Relaxed surfaces of Ca2GeS4 (Pnma)

Miller indices refer to the conventional cell with roughly a = 13.6 Å, b = 8.2 Å, c = 6.3 Å. A slab's termination, or an adsorbate's site, needn't be the most stable one. Unless it was free, the lattice is the bulk crystal's, which may come from another functional.

A (100) slab (8 Ca, 4 Ge and 16 S atoms), relaxed in r2SCAN:
28
Lattice="6.3216 0 0 0 8.2069 0 0 0 28.1063" pbc="T T F"
S 4.696 4.457 8.352
S 4.696 7.853 8.352
Ca 5.657 2.052 8.81
S 1.537 6.155 9.321
Ge 5.691 6.155 9.371
S 1.725 2.052 9.916
Ca 3.124 4.29 10.631
Ca 3.124 8.02 10.631
S 4.907 6.155 11.516
S 4.875 2.052 11.672
Ge 0.746 2.052 11.953
S 1.617 0.305 13.002
S 1.617 3.799 13.002
Ca 0.216 6.155 13.748
Ca 3.377 2.052 14.359
S 4.778 4.408 15.105
S 4.778 7.902 15.105
Ge 3.907 6.155 16.154
S 1.715 6.155 16.435
S 1.746 2.052 16.59
Ca 6.285 0.187 17.476
Ca 6.285 3.917 17.476
S 4.886 6.155 18.19
Ge 2.53 2.052 18.735
S 4.698 2.052 18.785
Ca 2.496 6.155 19.297
S 1.535 0.354 19.755
S 1.535 3.75 19.755

A (121) slab (32 Ca, 16 Ge and 64 S atoms), relaxed in r2SCAN with the first 46 atoms held:
112
Lattice="15.0733 0 0 5.3024 14.1441 0 0 0 28.3474" pbc="T T F"
Ca 19.595 12.787 11.797
Ge 9.974 7.587 11.888
S 10.7 9.699 11.932
S 6.937 11.265 11.944
S 18.382 10.199 11.96
S 14.808 11.14 12.443
Ge 6.351 0.361 12.5
Ca 3.068 1.675 12.504
Ca 10.605 1.675 12.504
Ge 14.859 2.989 12.509
Ca 5.719 8.747 12.504
Ca 13.256 8.747 12.504
S 11.705 6.355 12.566
S 8.131 7.296 13.049
S 4.502 6.229 13.065
S 15.812 7.795 13.077
Ge 16.538 9.908 13.121
Ca 6.917 4.708 13.212
Ca 9.408 11.754 13.313
S 5.625 2.244 13.458
S 13.016 2.698 13.669
S 1.517 3.756 13.688
S 9.387 3.63 14.187
S 11.822 13.026 14.161
S 19.693 12.901 14.66
S 8.194 13.959 14.678
S 10.283 0.268 14.889
Ca 11.802 4.902 15.035
Ca 14.293 11.949 15.136
Ge 4.671 6.749 15.227
S 5.397 8.862 15.271
S 13.079 9.361 15.299
S 16.708 10.427 15.283
Ca 5.302 0.838 15.843
Ca 12.839 0.838 15.843
Ge 9.557 2.151 15.847
Ca 7.954 7.91 15.843
Ca 15.49 7.91 15.843
S 9.505 10.302 15.782
Ge 6.351 13.668 15.839
S 6.402 5.517 15.904
S 14.273 5.392 16.403
S 2.828 6.458 16.387
S 10.51 6.958 16.415
Ge 11.236 9.07 16.459
Ca 1.614 3.87 16.55
S 4.97 5.5 7.716
S 10.019 0.571 7.878
S 5.542 1.898 7.954
S 13.067 2.771 8.211
S 15.952 10.472 8.37
S 8.608 11.13 8.54
S 12.37 11.931 8.668
Ca 10.253 13.43 8.711
Ge 4.993 3.773 9.012
Ca 7.153 6.426 9.014
Ca 8.049 2.079 9.094
Ge 15.412 8.57 9.144
S 5.077 12.09 9.092
Ge 11.478 1.565 9.178
Ca 15.575 2.724 9.245
S 17.085 7.265 9.245
Ca 10.993 9.756 9.186
Ca 18.547 9.799 9.182
S 13.392 7.992 9.597
S 9.852 7.08 9.691
S 5.983 8.755 9.678
Ge 6.796 10.882 9.745
Ca 14.722 12.636 9.791
Ca 12.164 5.196 9.955
S 10.333 3.219 10.246
S 3.089 3.459 10.177
S 6.745 4.168 10.433
S 17.214 14.112 10.725
S 14.68 4.627 11.004
S 8.206 0.541 11.378
S 9.871 13.759 11.384
S 0.484 1.152 11.463
Ca 17.183 5.71 11.686
Ca 19.101 10.946 16.662
S 15.423 1.361 16.885
S 7.701 1.971 16.97
S 11.339 2.898 16.964
S 6.53 12.03 17.343
S 3.996 2.545 17.623
S 14.464 12.489 17.915
S 10.877 13.438 18.102
S 18.121 13.197 18.17
Ca 9.046 11.461 18.392
Ca 6.487 4.021 18.556
Ge 14.414 5.775 18.602
S 15.227 7.902 18.67
S 11.358 9.576 18.657
S 7.817 8.665 18.75
S 4.125 9.392 19.103
Ca 5.635 13.933 19.102
Ge 4.429 0.948 19.17
Ca 2.663 6.858 19.165
Ca 10.217 6.9 19.161
Ge 5.798 8.086 19.203
Ca 7.858 0.434 19.253
S 16.133 4.567 19.256
Ca 14.057 10.231 19.334
Ge 16.216 12.884 19.336
Ca 10.956 3.227 19.637
S 8.84 4.726 19.679
S 12.602 5.527 19.807
S 5.258 6.184 19.978
S 8.143 13.885 20.136
S 10.365 0.615 20.394
S 5.888 1.942 20.469
S 16.24 11.156 20.632

A (010) slab (32 Ca, 16 Ge and 64 S atoms), relaxed in r2SCAN with the first 52 atoms held:
112
Lattice="12.6432 0 0 0 13.7189 0 0 0 31.4338" pbc="T T F"
S 1.51 4.554 11.92
S 7.832 4.554 11.92
S 1.651 11.413 11.92
S 7.972 11.413 11.92
S 1.716 0.784 13.665
S 8.037 0.784 13.665
Ca 3.257 3.113 13.665
Ca 9.578 3.113 13.665
Ge 0.579 5.584 13.665
S 4.704 5.584 13.665
Ge 6.901 5.584 13.665
S 11.025 5.584 13.665
S 1.445 7.644 13.665
S 7.767 7.644 13.665
Ca 6.226 9.973 13.665
Ca 12.547 9.973 13.665
Ge 2.581 12.443 13.665
S 4.779 12.443 13.665
Ge 8.903 12.443 13.665
S 11.1 12.443 13.665
S 1.51 4.554 15.41
S 7.832 4.554 15.41
S 1.651 11.413 15.41
S 7.972 11.413 15.41
Ca 0 0 15.717
Ca 6.322 0 15.717
Ca 3.161 6.859 15.717
Ca 9.482 6.859 15.717
S 4.671 2.306 16.024
S 10.993 2.306 16.024
S 4.811 9.165 16.024
S 11.133 9.165 16.024
S 1.543 1.276 17.769
Ge 3.74 1.275 17.769
S 7.864 1.276 17.769
Ge 10.062 1.275 17.769
Ca 0.096 3.746 17.769
Ca 6.417 3.746 17.769
S 4.877 6.075 17.769
S 11.198 6.075 17.769
S 1.618 8.135 17.769
Ge 5.742 8.135 17.769
S 7.94 8.135 17.769
Ge 12.064 8.135 17.769
Ca 3.065 10.605 17.769
Ca 9.387 10.605 17.769
S 4.606 12.935 17.769
S 10.927 12.935 17.769
S 4.671 2.306 19.514
S 10.993 2.306 19.514
S 4.811 9.165 19.514
S 11.133 9.165 19.514
Ca 6.173 0.381 7.73
Ca 9.631 7.241 7.73
S 4.572 2.483 7.878
S 11.232 9.342 7.878
S 10.553 2.86 7.975
S 5.251 9.719 7.975
S 4.99 6.232 9.27
S 10.814 13.092 9.27
S 1.464 1.321 9.426
S 1.697 8.18 9.426
Ge 10.011 1.418 9.498
S 11.297 6.162 9.468
Ge 5.793 8.277 9.498
S 4.507 13.021 9.468
Ge 3.614 1.387 9.582
S 7.75 1.371 9.624
S 8.054 8.231 9.624
Ge 12.19 8.246 9.582
Ca 12.551 3.642 9.747
Ca 3.253 10.502 9.747
Ca 6.178 3.81 9.825
Ca 9.626 10.67 9.825
S 4.593 2.246 11.408
S 10.934 2.179 11.418
S 4.87 9.038 11.418
S 11.211 9.106 11.408
Ca 3.19 6.802 11.452
Ca 12.614 13.662 11.452
Ca 9.519 6.837 11.628
Ca 6.285 13.696 11.628
Ca 0.024 0.041 19.816
Ca 3.137 6.9 19.816
Ca 6.348 0.043 19.987
S 7.758 4.709 19.985
Ca 9.456 6.903 19.987
S 8.046 11.568 19.985
S 1.474 4.599 20.053
S 1.687 11.458 20.053
Ca 3.161 3.121 21.644
Ca 9.263 3.127 21.635
Ca 0 9.98 21.644
Ca 6.541 9.986 21.635
S 4.619 5.555 21.807
S 11.185 12.414 21.807
Ge 0.459 5.423 21.871
Ge 6.904 5.501 21.934
Ge 2.702 12.283 21.871
Ge 8.9 12.361 21.934
S 1.802 0.67 22.049
S 10.959 5.453 22.012
S 1.359 7.529 22.049
S 4.845 12.312 22.012
S 8.101 0.674 22.132
S 7.703 7.533 22.132
S 7.417 4.083 23.456
S 8.387 10.943 23.456
S 1.433 4.302 23.573
S 1.728 11.161 23.573
Ca 3.054 6.39 23.747
Ca 0.107 13.249 23.747

A (210) slab (32 Ca, 16 Ge and 64 S atoms), relaxed in r2SCAN with the first 36 atoms held:
112
Lattice="12.6432 0 0 0 21.3921 0 0 0 25.5463" pbc="T T F"
S 4.671 1.243 10.807
S 10.993 1.243 10.807
S 4.811 11.939 10.807
S 11.133 11.939 10.807
Ca 3.257 3.571 11.7
Ca 9.578 3.571 11.7
S 1.51 5.833 11.714
S 7.832 5.833 11.714
Ca 6.226 14.267 11.7
Ca 12.547 14.267 11.7
S 1.651 16.529 11.714
S 7.972 16.529 11.714
S 4.877 8.619 12.059
S 11.198 8.619 12.059
S 4.606 19.315 12.059
S 10.927 19.315 12.059
Ca 0 0 12.773
Ca 6.322 0 12.773
Ca 3.161 10.696 12.773
Ca 9.482 10.696 12.773
S 1.716 2.077 13.487
S 8.037 2.077 13.487
S 1.445 12.773 13.487
S 7.767 12.773 13.487
S 4.671 4.863 13.832
S 10.993 4.863 13.832
Ca 0.096 7.125 13.846
Ca 6.417 7.125 13.846
S 4.811 15.559 13.832
S 11.133 15.559 13.832
Ca 3.065 17.821 13.846
Ca 9.387 17.821 13.846
S 1.51 9.453 14.739
S 7.832 9.453 14.739
S 1.651 20.149 14.739
S 7.972 20.149 14.739
Ca 9.531 4.561 7.839
Ca 12.595 15.257 7.839
S 1.296 6.492 8.145
S 8.187 17.188 8.145
S 7.77 6.474 8.168
S 1.712 17.17 8.168
S 4.793 9.335 8.51
S 11.045 9.365 8.515
S 4.689 20.031 8.51
S 11.08 20.061 8.515
Ca 6.432 0.771 8.893
Ca 3.051 11.467 8.893
Ca 0.233 0.792 8.957
Ca 9.249 11.488 8.957
S 7.869 3.134 9.355
S 1.614 13.83 9.355
S 1.469 3.103 9.508
S 8.013 13.799 9.508
S 4.739 5.002 9.684
Ge 0.695 5.178 9.723
S 4.743 15.698 9.684
Ge 8.788 15.874 9.723
Ge 6.876 5.203 9.783
Ge 2.606 15.899 9.783
S 11.062 5.121 9.877
Ca 3.175 7.395 9.949
S 11.063 15.818 9.877
Ca 6.308 18.091 9.949
Ca 9.517 7.529 10.124
Ca 12.608 18.225 10.124
Ge 5.667 9.905 10.446
Ge 12.006 9.912 10.425
Ge 3.816 20.601 10.446
Ge 10.12 20.608 10.425
S 1.577 9.858 10.482
S 7.906 20.554 10.482
S 7.875 9.832 10.554
S 1.608 20.528 10.554
S 11.043 0.901 15.005
S 11.082 11.597 15.005
Ge 2.507 0.787 15.108
S 4.73 0.8 15.054
Ge 8.844 0.788 15.114
Ge 0.638 11.484 15.114
S 4.753 11.496 15.054
Ge 6.976 11.483 15.108
Ca 6.329 3.148 15.414
Ca 3.153 13.844 15.414
Ca 0.035 3.316 15.604
S 7.9 5.549 15.643
Ca 9.448 14.012 15.604
S 1.582 16.245 15.643
Ge 3.722 5.493 15.766
Ge 10.173 5.524 15.82
Ge 5.761 16.189 15.766
Ge 11.952 16.22 15.82
S 1.586 5.712 15.883
S 7.896 16.408 15.883
S 10.927 7.608 16.023
S 11.199 18.304 16.023
S 4.73 7.553 16.198
S 4.752 18.249 16.198
Ca 9.71 9.935 16.593
Ca 12.416 20.631 16.593
Ca 3.272 9.89 16.652
Ca 6.21 20.586 16.652
S 1.607 1.333 17.041
S 7.908 1.359 17.027
S 7.876 12.029 17.041
S 1.575 12.055 17.027
S 4.613 4.216 17.379
S 10.789 4.224 17.404
S 4.869 14.912 17.379
S 11.337 14.92 17.404
Ca 6.396 6.113 17.699
Ca 3.086 16.809 17.699
